Relaxed surfaces of AlAs (F-43m)

Miller indices refer to the conventional cell with roughly a = 5.6 Å. A slab's termination, or an adsorbate's site, needn't be the most stable one. Unless it was free, the lattice is the bulk crystal's, which may come from another functional.

A (110) slab (8 Al and 8 As atoms), relaxed in r2SCAN+rVV10:
16
Lattice="3.9713 0 0 0 5.6162 0 0 0 27.8195" pbc="T T F"
As 1.986 1.506 6.627
Al 0 0.341 7.322
Al 1.986 2.708 8.772
As 0 4.132 8.898
As 1.986 1.358 10.854
Al 0 5.544 10.921
Al 1.986 2.731 12.88
As 0 4.148 12.924
As 1.986 1.34 14.896
Al 0 5.54 14.94
Al 1.986 2.735 16.898
As 0 4.166 16.966
As 1.986 1.324 18.921
Al 0 5.516 19.048
Al 1.986 3.15 20.498
As 0 4.314 21.192

A (110) slab (11 Al and 11 As atoms), relaxed in r2SCAN+rVV10 with the first 6 atoms held:
22
Lattice="3.9713 0 0 0 5.6162 0 0 0 33.7764" pbc="T T F"
Al 0 0 14.903
As 1.986 1.404 14.903
Al 1.986 2.808 16.888
As 0 4.212 16.888
Al 0 0 18.874
As 1.986 1.404 18.874
As 1.986 1.568 6.615
Al 0 0.4 7.303
Al 1.986 2.767 8.762
As 0 4.191 8.881
As 1.986 1.418 10.845
Al 0 5.604 10.899
Al 1.986 2.791 12.876
As 0 4.21 12.9
Al 1.986 2.791 20.9
As 0 4.21 20.876
As 1.986 1.418 22.932
Al 0 5.604 22.877
As 0 4.191 24.896
Al 1.986 2.767 25.014
Al 0 0.4 26.473
As 1.986 1.568 27.161
